Relaxed structures from a DFT study of an O vacancy near the interface of SiO2 on the polar faces of 4H-SiC

They can include metastable forms and reference structures, such as a clean host or a free molecule. Learned potentials proposed many of the starting structures, and made any amorphous part.

A periodic cell (C91H8O62Si120, charge +2), relaxed in r2SCAN:
281
Lattice="11.0972 0 0 -0.4268 11.089 0 -0.8096 0.6209 25.9901" pbc="T T T"
C 4.047 4.637 0.491
C 4.924 1.639 0.648
C 3.163 7.63 0.616
C 7.953 1.044 0.734
C 0.963 5.305 0.721
C 6.149 6.865 0.689
C 8.268 9.031 0.693
C 10.841 0.119 0.755
C 1.878 2.387 0.756
C 10.004 3.056 0.781
C 7.026 3.895 0.77
C 9.177 6.072 0.81
C 0.177 8.295 0.797
C 5.297 9.821 0.78
C 2.31 10.566 0.751
Si 3.618 2.904 1.223
Si 2.746 5.858 1.155
Si 6.589 2.18 1.339
Si 5.728 5.133 1.275
Si 7.845 7.325 1.338
Si 4.871 8.088 1.319
Si 1.89 8.824 1.329
Si 7.027 10.325 1.261
Si 1.451 0.667 1.367
Si 0.597 3.584 1.374
Si 8.731 4.323 1.381
Si -0.231 6.591 1.425
Si 9.975 9.506 1.363
Si 4.027 11.048 1.352
Si 9.626 1.37 1.487
C 2.749 5.85 3.124
C 6.594 2.16 3.235
C 3.617 2.907 3.161
C 5.727 5.118 3.189
C 7.873 7.325 3.231
C 4.878 8.078 3.213
C 1.904 8.812 3.226
C 7.033 10.319 3.192
C 4.034 11.043 3.239
C 1.466 0.676 3.256
C 9.6 1.397 3.33
C 0.615 3.617 3.261
C 8.733 4.364 3.263
C -0.223 6.579 3.287
C 9.997 9.529 3.255
Si 3.183 1.186 3.842
Si 5.309 3.395 3.831
Si 2.337 4.133 3.811
Si 7.436 5.602 3.845
Si 4.449 6.347 3.812
Si 1.495 7.08 3.84
Si 6.592 8.578 3.826
Si 6.171 0.439 3.851
Si 0.209 1.904 3.911
Si 8.297 2.641 3.883
Si 10.444 4.852 3.884
Si 9.58 7.811 3.876
Si 3.606 9.314 3.851
Si 0.618 10.034 3.865
Si 8.726 10.761 3.889
C 5.318 3.392 5.746
C 2.342 4.134 5.738
C 4.461 6.351 5.732
C 6.598 8.574 5.74
C 6.175 0.433 5.758
C 3.189 1.183 5.754
C 0.205 1.907 5.798
C 8.302 2.645 5.779
C 10.445 4.859 5.777
C 7.447 5.605 5.753
C 1.493 7.083 5.75
C 9.588 7.818 5.771
C 3.612 9.315 5.756
C 0.627 10.04 5.769
C 8.73 10.77 5.784
Si 1.489 0.677 6.388
Si 9.586 1.412 6.386
Si 6.591 2.155 6.377
Si 3.617 2.902 6.369
Si 0.639 3.636 6.38
Si 8.732 4.373 6.371
Si 5.737 5.117 6.357
Si 2.766 5.855 6.367
Si -0.217 6.589 6.367
Si 7.875 7.336 6.359
Si 4.889 8.079 6.355
Si 1.912 8.81 6.375
Si 10.018 9.544 6.383
Si 7.02 10.291 6.382
Si 4.042 11.039 6.376
C 1.494 0.681 8.289
C 9.59 1.416 8.282
C 6.594 2.154 8.287
C 3.623 2.897 8.281
C 0.643 3.638 8.283
C 8.741 4.373 8.272
C 5.743 5.119 8.268
C 2.767 5.857 8.276
C -0.214 6.593 8.267
C 7.88 7.341 8.261
C 4.894 8.084 8.263
C 1.916 8.813 8.279
C 10.024 9.551 8.279
C 7.023 10.298 8.286
C 4.047 11.039 8.287
Si 7.884 0.932 8.91
Si 4.892 1.667 8.933
Si 1.925 2.409 8.909
Si 10.033 3.135 8.881
Si 7.026 3.88 8.867
Si 4.034 4.619 8.894
Si 1.064 5.363 8.899
Si 9.17 6.109 8.855
Si 6.167 6.854 8.867
Si 3.196 7.583 8.901
Si 0.21 8.317 8.89
Si 8.31 9.072 8.881
Si 5.317 9.805 8.912
Si 2.349 10.538 8.91
Si -0.644 11.279 8.894
C 7.894 0.941 10.83
C 1.935 2.415 10.821
C 10.043 3.129 10.801
C 7.033 3.883 10.775
C 4.028 4.62 10.814
C 1.065 5.36 10.816
C 9.167 6.107 10.761
C 6.168 6.86 10.775
C 3.203 7.588 10.817
C 0.21 8.311 10.794
C 8.314 9.088 10.788
C 5.323 9.81 10.831
C 2.356 10.543 10.813
C -0.636 11.283 10.792
C 4.897 1.672 10.884
Si 8.759 4.364 11.282
Si 5.737 5.123 11.322
Si 7.884 7.363 11.319
Si 1.503 0.686 11.408
Si 9.614 1.403 11.433
Si 6.618 2.169 11.449
Si 0.655 3.628 11.424
Si 2.769 5.873 11.443
Si -0.223 6.586 11.393
Si 1.916 8.823 11.418
Si 10.039 9.559 11.39
Si 7.024 10.307 11.443
Si 3.617 2.913 11.507
Si 4.899 8.094 11.455
Si 4.046 11.02 11.505
C 8.678 4.437 13.205
C 5.724 5.132 13.227
C 7.886 7.389 13.247
C 1.511 0.692 13.266
C 0.637 3.611 13.339
C -0.251 6.562 13.317
C 1.896 8.83 13.295
C 10.042 9.555 13.263
C 7.029 10.322 13.34
C 9.638 1.407 13.389
C 6.633 2.195 13.388
C 2.773 5.892 13.354
C 4.912 8.095 13.401
C 3.619 2.946 13.504
Si 7.401 5.691 13.459
C 4.056 11.014 13.462
Si 10.453 4.824 13.837
Si 8.373 2.655 13.873
Si 4.497 6.366 13.928
Si 1.454 7.127 13.919
Si 9.615 7.836 13.856
Si 0.638 10.069 13.895
Si 8.755 10.745 13.939
Si 6.202 0.461 14.038
Si 3.183 1.163 14.011
Si 0.27 1.876 13.993
Si 5.379 3.444 13.988
Si 2.279 4.221 14.043
Si 6.624 8.606 13.974
Si 3.56 9.253 14.059
C 9.075 4.087 14.859
H 1.273 7.198 15.362
O 4.768 6.193 15.536
O 9.495 7.896 15.477
O 0.657 10.24 15.534
O 6.307 0.64 15.646
O 2.968 1.02 15.635
O 0.479 1.718 15.63
O 5.681 3.736 15.586
O 1.882 4.547 15.62
H 8.486 4.66 15.583
O 6.968 8.565 15.591
O 8.757 10.474 15.557
O 3.328 8.941 15.658
Si 1.513 0.571 16.243
Si 8.47 8.985 16.152
Si 5.156 4.962 16.534
Si 2.347 5.138 17.08
O 2.449 6.751 17.103
Si 3.073 8.259 17.134
Si 6.375 0.851 17.271
O 3.815 4.492 17.284
O 9.522 1.525 17.456
H 10.334 2.036 17.501
O 4.967 1.557 17.724
O 6.155 5.381 17.71
O 8.738 8.903 17.708
O 1.564 0.434 17.841
O 4.536 8.191 17.793
O 6.075 10.407 17.842
O 2.064 9.134 18.04
Si 8.213 2.041 18.259
O 1.454 4.57 18.292
O 8.386 3.682 18.4
O 8.833 6.38 18.592
Si 5.57 9.087 18.648
Si 8.361 7.902 18.93
Si 1.43 10.327 18.945
Si 4.516 2.243 19.133
O 6.758 8.074 19.067
O 2.939 2.573 19.186
Si 5.774 5.109 19.316
O 5.369 3.557 19.446
Si 8.554 4.978 19.39
Si 1.834 3.663 19.609
O 0.013 9.992 19.623
O 8.071 1.38 19.736
H 4.725 6.009 19.784
O 4.821 9.586 19.969
O 0.478 2.918 20.095
O 7.148 5.255 20.152
O 9.099 8.427 20.249
O 2.458 10.676 20.161
O 4.916 1.179 20.267
O 9.711 4.713 20.471
Si 4.011 10.783 20.669
O 2.381 4.595 20.837
Si 10.057 9.611 20.795
Si 8.602 1.084 21.233
Si -0.576 3.513 21.202
O 9.14 10.868 21.235
O 9.504 2.364 21.668
O 1.029 6.664 21.727
Si 1.596 5.197 22.138
O -0.232 9.006 22.058
O 7.299 0.893 22.187
O 4.458 10.68 22.218
O 0.329 4.177 22.391
Si 0.197 7.616 22.743
Si 5.583 11.502 23.068
O 9.965 6.782 23.192
O 2.476 5.424 23.48
O 5.207 1.555 23.844
O 1.159 7.895 24.021
O 8.812 4.468 24.099
O 4.135 3.701 24.23
O 9.754 2.045 24.305
O 5.035 6.004 24.284
O 3.937 8.214 24.26
O 6.679 8.232 24.275
O 2.363 10.124 24.323
O 8.69 10.39 24.323
O 6.132 10.626 24.295
O -0.016 11.248 24.326
O 2.607 1.599 24.368
Si 9.581 5.878 24.468
Si 3.649 5.167 24.582
Si 4.067 2.207 24.752
Si 5.309 7.517 24.805
Si 2.436 8.57 24.751
Si 7.306 9.666 24.824
Si 1.484 11.331 24.895
Si 9.617 11.638 24.875
Si 8.786 3.128 25.039
O 7.439 2.137 25.326
O -0.101 5.661 25.282
O 8.554 6.778 25.354
H 0.987 3.021 25.65
H 6.247 4.501 25.664
H -0.653 8.867 25.691
H 4.457 10.453 25.677

A periodic cell (C91H8O62Si120), relaxed in r2SCAN:
281
Lattice="11.0972 0 0 -0.4268 11.089 0 -0.8096 0.6209 25.9901" pbc="T T T"
C 4.049 4.631 0.493
C 4.926 1.632 0.647
C 3.163 7.626 0.617
C 7.954 1.04 0.733
C 0.964 5.3 0.72
C 6.15 6.86 0.689
C 8.269 9.026 0.694
C 10.843 0.114 0.755
C 1.879 2.382 0.755
C 10.006 3.051 0.779
C 7.027 3.89 0.768
C 9.178 6.068 0.808
C 0.178 8.29 0.795
C 5.297 9.816 0.779
C 2.311 10.562 0.752
Si 3.619 2.897 1.23
Si 2.747 5.853 1.162
Si 6.59 2.176 1.343
Si 5.73 5.128 1.282
Si 7.847 7.321 1.343
Si 4.871 8.085 1.324
Si 1.891 8.82 1.336
Si 7.028 10.321 1.265
Si 1.453 0.662 1.374
Si 0.599 3.579 1.378
Si 8.732 4.319 1.383
Si -0.23 6.587 1.428
Si 9.977 9.501 1.369
Si 4.027 11.043 1.359
Si 9.627 1.366 1.49
C 2.75 5.846 3.119
C 6.594 2.155 3.232
C 3.619 2.901 3.159
C 5.727 5.114 3.187
C 7.874 7.322 3.228
C 4.877 8.075 3.211
C 1.905 8.809 3.226
C 7.034 10.315 3.187
C 4.034 11.039 3.239
C 1.468 0.672 3.256
C 9.602 1.391 3.326
C 0.618 3.612 3.258
C 8.735 4.36 3.257
C -0.221 6.576 3.283
C 9.999 9.525 3.252
Si 5.31 3.391 3.838
Si 2.341 4.13 3.817
Si 7.437 5.598 3.849
Si 4.449 6.345 3.818
Si 1.498 7.076 3.846
Si 6.591 8.575 3.832
Si 6.171 0.433 3.858
Si 3.185 1.182 3.854
Si 0.211 1.899 3.917
Si 8.299 2.637 3.887
Si 10.446 4.848 3.887
Si 9.582 7.808 3.883
Si 3.607 9.31 3.862
Si 0.619 10.03 3.876
Si 8.726 10.755 3.895
C 5.319 3.388 5.742
C 2.349 4.133 5.731
C 7.447 5.603 5.743
C 4.459 6.351 5.726
C 1.499 7.081 5.745
C 6.595 8.573 5.734
C 6.176 0.425 5.753
C 3.19 1.18 5.759
C 0.207 1.904 5.793
C 8.303 2.639 5.769
C 10.448 4.857 5.767
C 9.59 7.815 5.767
C 3.613 9.311 5.758
C 0.627 10.037 5.773
C 8.729 10.762 5.777
Si 1.489 0.676 6.405
Si 9.585 1.403 6.387
Si 6.592 2.146 6.379
Si 3.62 2.901 6.387
Si 0.646 3.636 6.381
Si 8.734 4.369 6.372
Si 5.735 5.119 6.36
Si 2.769 5.852 6.381
Si -0.21 6.587 6.37
Si 7.87 7.336 6.363
Si 4.891 8.075 6.372
Si 1.914 8.807 6.391
Si 10.017 9.54 6.4
Si 7.021 10.286 6.397
Si 4.044 11.034 6.392
C 8.742 4.371 8.25
C 5.737 5.125 8.245
C -0.201 6.596 8.248
C 7.873 7.346 8.241
C 1.492 0.681 8.298
C 9.588 1.403 8.261
C 6.592 2.14 8.265
C 3.625 2.898 8.288
C 0.655 3.64 8.26
C 2.771 5.854 8.281
C 4.898 8.078 8.27
C 1.919 8.811 8.284
C 10.022 9.548 8.286
C 7.025 10.293 8.291
C 4.048 11.034 8.291
Si 7.004 3.873 8.842
Si 9.174 6.128 8.83
Si 7.886 0.931 8.922
Si 4.894 1.665 8.948
Si 1.923 2.414 8.93
Si 10.05 3.119 8.854
Si 4.045 4.621 8.923
Si 1.064 5.36 8.912
Si 6.175 6.845 8.893
Si 3.2 7.58 8.921
Si 0.21 8.315 8.907
Si 8.308 9.061 8.911
Si 5.321 9.799 8.932
Si 2.349 10.537 8.927
Si -0.651 11.279 8.915
C 10.064 3.11 10.716
C 7 3.868 10.694
C 9.178 6.137 10.68
C 7.894 0.939 10.835
C 1.925 2.426 10.836
C 4.053 4.625 10.832
C 1.067 5.359 10.82
C 6.181 6.847 10.792
C 3.208 7.585 10.828
C 0.211 8.314 10.8
C 8.311 9.064 10.809
C 5.328 9.802 10.844
C 2.354 10.542 10.821
C -0.648 11.29 10.809
C 4.897 1.668 10.882
Si 8.748 4.372 11.111
Si 1.495 0.692 11.423
Si 5.786 5.11 11.401
Si -0.24 6.578 11.403
Si 7.897 7.316 11.397
Si 1.916 8.818 11.433
Si 10.031 9.561 11.41
Si 9.604 1.441 11.464
Si 6.623 2.186 11.461
Si 3.617 2.918 11.516
Si 0.619 3.638 11.459
Si 2.778 5.86 11.461
Si 4.916 8.076 11.475
Si 7.038 10.3 11.462
Si 4.05 11.02 11.515
C 8.758 4.362 12.835
C 1.506 0.695 13.276
C 5.832 5.103 13.285
C -0.264 6.551 13.305
C 7.919 7.29 13.293
C 1.901 8.819 13.309
C 10.039 9.575 13.284
C 9.605 1.467 13.447
C 6.643 2.209 13.386
C 0.58 3.644 13.403
C 2.797 5.878 13.365
C 4.936 8.072 13.42
C 7.045 10.302 13.36
C 3.602 2.941 13.487
C 4.065 11.008 13.467
Si 7.655 5.458 13.814
Si 8.381 2.901 13.891
Si 10.217 4.81 13.861
Si 4.564 6.316 13.936
Si 1.44 7.094 13.908
Si 9.617 7.828 13.853
Si 0.642 10.069 13.905
Si 6.226 0.478 14.025
Si 3.185 1.167 14.003
Si 0.253 1.896 14.003
Si 5.37 3.437 13.981
Si 2.254 4.215 14.047
Si 6.679 8.542 13.973
Si 8.757 10.791 13.952
Si 3.579 9.234 14.057
C 8.742 4.428 15.161
H 1.276 7.168 15.354
O 9.559 7.944 15.487
O 2.977 1.037 15.635
O 0.467 1.697 15.639
O 5.55 3.651 15.618
O 4.774 6.174 15.57
O 7.002 8.568 15.609
O 0.677 10.242 15.55
O 8.767 10.517 15.605
O 6.3 0.626 15.65
O 1.963 4.511 15.654
O 3.342 8.942 15.669
Si 8.5 8.984 16.149
Si 1.524 0.587 16.241
H 8.736 4.459 16.247
Si 5.157 4.925 16.542
H 9.539 0.786 16.903
Si 2.366 5.134 17.101
O 2.435 6.75 17.12
Si 3.079 8.245 17.126
Si 6.359 0.846 17.26
O 3.841 4.544 17.398
O 9.586 1.506 17.546
O 6.2 5.31 17.707
O 8.758 8.905 17.717
O 4.954 1.534 17.751
O 4.539 8.174 17.804
O 1.177 11.513 17.844
O 6.075 10.405 17.852
O 2.082 9.115 18.059
Si 8.221 1.995 18.259
O 1.46 4.575 18.318
O 8.422 3.623 18.463
O 8.848 6.361 18.607
Si 5.579 9.074 18.64
Si 8.374 7.888 18.919
Si 1.448 10.319 18.936
O 6.772 8.065 19.064
Si 4.519 2.229 19.154
O 2.943 2.559 19.218
Si 5.792 5.076 19.302
Si 8.568 4.954 19.4
O 5.382 3.529 19.492
Si 1.835 3.653 19.613
O 0.026 9.989 19.622
O 8.051 1.333 19.743
H 4.757 5.992 19.768
O 4.842 9.569 19.977
O 0.491 2.907 20.13
O 7.16 5.234 20.156
O 9.108 8.418 20.247
O 2.466 10.65 20.175
O 4.914 1.163 20.294
O 9.722 4.72 20.499
Si 4.02 10.759 20.671
Si 10.067 9.603 20.784
O 2.384 4.577 20.858
Si 8.604 1.067 21.229
Si -0.574 3.505 21.21
O 9.154 10.857 21.248
O 9.495 2.356 21.666
O 1.032 6.648 21.737
Si 1.594 5.178 22.148
O -0.224 8.997 22.054
O 7.31 0.875 22.201
O 4.468 10.652 22.226
O 0.323 4.167 22.414
Si 0.199 7.608 22.742
Si 5.585 11.488 23.067
O 9.963 6.782 23.194
O 2.472 5.413 23.494
O 5.203 1.544 23.838
O 1.159 7.891 24.022
O 8.812 4.463 24.099
O 4.143 3.695 24.233
O 9.755 2.04 24.306
O 5.032 6.002 24.284
O 3.935 8.21 24.261
O 6.676 8.231 24.274
O 2.36 10.119 24.324
O 8.69 10.385 24.325
O 6.131 10.624 24.306
O -0.015 11.245 24.326
O 2.608 1.594 24.368
Si 9.582 5.874 24.468
Si 3.65 5.159 24.589
Si 4.07 2.199 24.754
Si 5.307 7.514 24.809
Si 2.434 8.565 24.756
Si 7.306 9.662 24.83
Si 1.484 11.327 24.899
Si 9.618 11.634 24.879
Si 8.786 3.123 25.041
O 7.438 2.136 25.323
O -0.101 5.658 25.28
O 8.552 6.773 25.35
H 0.988 3.015 25.65
H 6.247 4.496 25.663
H -0.65 8.865 25.689
H 4.455 10.45 25.677

A periodic cell (C91H8O62Si120, charge +1, net moment 1 μB), relaxed in r2SCAN:
281
Lattice="11.0972 0 0 -0.4268 11.089 0 -0.8096 0.6209 25.9901" pbc="T T T"
C 4.045 4.638 0.491
C 4.924 1.639 0.647
C 3.16 7.631 0.616
C 7.951 1.045 0.736
C 0.962 5.306 0.722
C 6.147 6.866 0.689
C 8.266 9.033 0.694
C 10.84 0.12 0.756
C 1.876 2.389 0.756
C 10.003 3.057 0.781
C 7.024 3.896 0.77
C 9.176 6.074 0.808
C 0.175 8.296 0.797
C 5.295 9.822 0.78
C 2.308 10.568 0.752
Si 3.617 2.905 1.225
Si 2.744 5.859 1.159
Si 6.588 2.182 1.342
Si 5.726 5.134 1.278
Si 7.844 7.326 1.341
Si 4.869 8.089 1.321
Si 1.889 8.825 1.332
Si 7.026 10.327 1.265
Si 1.449 0.669 1.37
Si 0.595 3.585 1.377
Si 8.729 4.325 1.383
Si -0.233 6.592 1.428
Si 9.973 9.507 1.366
Si 4.026 11.049 1.355
Si 9.624 1.372 1.49
C 2.747 5.852 3.125
C 6.592 2.162 3.235
C 3.616 2.908 3.16
C 5.724 5.12 3.189
C 7.871 7.326 3.23
C 4.875 8.079 3.213
C 1.902 8.813 3.226
C 7.031 10.32 3.193
C 4.032 11.045 3.238
C 1.463 0.678 3.255
C 9.598 1.399 3.33
C 0.613 3.619 3.261
C 8.731 4.366 3.262
C -0.225 6.58 3.286
C 9.995 9.53 3.255
Si 3.182 1.188 3.845
Si 5.308 3.397 3.836
Si 2.335 4.134 3.816
Si 7.434 5.603 3.85
Si 4.447 6.348 3.817
Si 1.492 7.081 3.845
Si 6.59 8.578 3.831
Si 6.169 0.441 3.856
Si 0.207 1.906 3.915
Si 8.296 2.644 3.889
Si 10.441 4.853 3.889
Si 9.578 7.813 3.88
Si 3.604 9.316 3.855
Si 0.617 10.035 3.868
Si 8.724 10.763 3.894
C 5.316 3.394 5.745
C 2.339 4.135 5.738
C 4.459 6.352 5.732
C 6.596 8.575 5.74
C 6.173 0.436 5.758
C 3.187 1.184 5.752
C 0.203 1.909 5.797
C 8.3 2.647 5.78
C 10.442 4.861 5.778
C 7.445 5.607 5.753
C 1.49 7.085 5.75
C 9.586 7.819 5.77
C 3.61 9.316 5.755
C 0.625 10.041 5.766
C 8.728 10.773 5.784
Si 1.487 0.679 6.39
Si 9.584 1.415 6.393
Si 6.589 2.159 6.385
Si 3.615 2.903 6.374
Si 0.635 3.638 6.388
Si 8.729 4.375 6.381
Si 5.736 5.119 6.366
Si 2.763 5.856 6.372
Si -0.221 6.59 6.376
Si 7.873 7.336 6.368
Si 4.888 8.08 6.362
Si 1.91 8.812 6.38
Si 10.016 9.545 6.387
Si 7.018 10.293 6.387
Si 4.04 11.04 6.38
C 1.493 0.682 8.285
C 9.589 1.421 8.284
C 6.593 2.16 8.288
C 3.621 2.899 8.277
C 0.638 3.639 8.285
C 8.737 4.376 8.274
C 5.742 5.121 8.268
C 2.763 5.859 8.273
C -0.22 6.593 8.27
C 7.878 7.341 8.262
C 4.892 8.085 8.261
C 1.913 8.814 8.278
C 10.023 9.552 8.274
C 7.02 10.3 8.281
C 4.045 11.041 8.285
Si 7.881 0.934 8.912
Si 4.891 1.671 8.936
Si 1.923 2.41 8.91
Si 10.025 3.144 8.899
Si 7.026 3.886 8.888
Si 4.033 4.622 8.901
Si 1.061 5.365 8.905
Si 9.163 6.107 8.877
Si 6.166 6.855 8.881
Si 3.195 7.584 8.905
Si 0.206 8.317 8.896
Si 8.308 9.073 8.887
Si 5.316 9.805 8.915
Si 2.346 10.54 8.912
Si -0.646 11.28 8.893
C 7.89 0.943 10.822
C 1.934 2.413 10.813
C 10.032 3.141 10.814
C 7.033 3.889 10.788
C 4.031 4.624 10.803
C 1.062 5.361 10.815
C 9.161 6.106 10.776
C 6.165 6.863 10.773
C 3.2 7.589 10.815
C 0.207 8.309 10.794
C 8.312 9.086 10.776
C 5.32 9.811 10.829
C 2.354 10.543 10.812
C -0.636 11.283 10.783
C 4.896 1.674 10.88
Si 1.499 0.687 11.406
Si 9.613 1.405 11.423
Si 0.653 3.627 11.423
Si 8.743 4.38 11.362
Si 5.744 5.133 11.362
Si 2.77 5.869 11.439
Si -0.232 6.582 11.403
Si 7.875 7.359 11.358
Si 1.914 8.82 11.419
Si 10.031 9.557 11.384
Si 7.028 10.306 11.435
Si 6.618 2.176 11.451
Si 3.618 2.922 11.499
Si 4.902 8.091 11.457
Si 4.045 11.023 11.505
C 5.719 5.14 13.21
C 7.88 7.402 13.218
C 1.508 0.691 13.265
C 0.653 3.605 13.332
C 8.669 4.447 13.27
C 2.765 5.893 13.346
C -0.255 6.557 13.326
C 1.896 8.828 13.294
C 10.044 9.552 13.256
C 7.027 10.329 13.328
C 9.638 1.394 13.359
C 6.633 2.196 13.386
C 4.912 8.096 13.401
C 3.621 2.945 13.485
C 4.052 11.016 13.464
Si 10.457 4.805 13.841
Si 7.379 5.721 13.796
Si 9.589 7.831 13.844
Si 8.384 2.65 13.858
Si 4.499 6.352 13.913
Si 1.449 7.122 13.916
Si 0.637 10.064 13.889
Si 8.756 10.744 13.917
Si 6.205 0.466 14.027
Si 3.181 1.174 13.999
Si 0.258 1.874 13.977
Si 5.38 3.467 13.967
Si 2.29 4.218 14.032
Si 6.641 8.604 13.957
Si 3.564 9.248 14.054
C 9.165 3.987 14.893
H 1.285 7.193 15.361
O 4.73 6.191 15.535
O 9.504 7.92 15.469
O 0.67 10.236 15.531
O 8.765 10.503 15.547
O 6.321 0.627 15.639
O 2.942 1.065 15.625
O 0.415 1.682 15.634
O 5.646 3.713 15.581
O 1.921 4.528 15.621
H 8.578 4.558 15.615
O 6.97 8.6 15.584
O 3.329 8.948 15.659
Si 8.475 9.004 16.136
Si 1.507 0.569 16.239
Si 5.174 4.966 16.513
H 10.152 1.755 16.958
Si 2.375 5.131 17.079
O 2.455 6.747 17.109
Si 3.085 8.252 17.127
Si 6.417 0.85 17.255
O 3.847 4.51 17.313
O 9.684 1.414 17.73
O 5.011 1.551 17.725
O 6.185 5.376 17.688
O 8.75 8.918 17.694
O 4.551 8.197 17.785
O 6.113 10.408 17.842
O 1.17 11.513 17.834
O 2.079 9.119 18.047
Si 8.28 2.014 18.254
O 8.423 3.664 18.335
O 1.479 4.562 18.294
O 8.871 6.376 18.553
Si 5.598 9.084 18.632
Si 8.385 7.894 18.898
Si 1.452 10.323 18.938
O 6.781 8.061 19.049
Si 4.557 2.242 19.127
O 2.981 2.574 19.187
Si 8.597 4.959 19.328
Si 5.816 5.102 19.289
O 5.409 3.552 19.447
Si 1.866 3.654 19.604
O 0.039 9.99 19.627
O 8.042 1.398 19.741
H 4.781 6.005 19.781
O 4.859 9.584 19.963
O 0.535 2.889 20.118
O 7.202 5.236 20.111
O 9.123 8.412 20.224
O 2.486 10.668 20.153
O 4.942 1.176 20.267
O 9.754 4.685 20.411
Si 4.039 10.777 20.656
O 2.398 4.599 20.836
Si 10.063 9.606 20.776
Si 8.607 1.085 21.22
Si -0.549 3.497 21.177
O 9.131 10.857 21.209
O 9.526 2.354 21.655
O 1.036 6.668 21.725
Si 1.601 5.197 22.128
O -0.242 9.006 22.056
O 7.316 0.898 22.196
O 4.478 10.674 22.21
O 0.328 4.185 22.379
Si 0.196 7.617 22.737
Si 5.593 11.505 23.063
O 9.966 6.78 23.19
O 2.474 5.423 23.479
O 5.205 1.554 23.837
O 1.156 7.899 24.018
O 8.81 4.47 24.101
O 4.138 3.702 24.231
O 9.75 2.046 24.305
O 5.031 6.007 24.284
O 3.933 8.216 24.261
O 6.675 8.236 24.276
O 2.361 10.126 24.323
O 8.691 10.389 24.325
O 6.134 10.632 24.297
O -0.016 11.253 24.327
O 2.608 1.601 24.368
Si 9.582 5.879 24.467
Si 3.646 5.168 24.581
Si 4.069 2.206 24.751
Si 5.305 7.52 24.807
Si 2.432 8.572 24.752
Si 7.305 9.669 24.827
Si 1.483 11.333 24.897
Si 9.615 11.64 24.877
Si 8.783 3.129 25.041
O 7.436 2.14 25.327
O -0.101 5.663 25.283
O 8.554 6.78 25.352
H 0.984 3.024 25.651
H 6.245 4.502 25.665
H -0.655 8.869 25.691
H 4.456 10.454 25.677
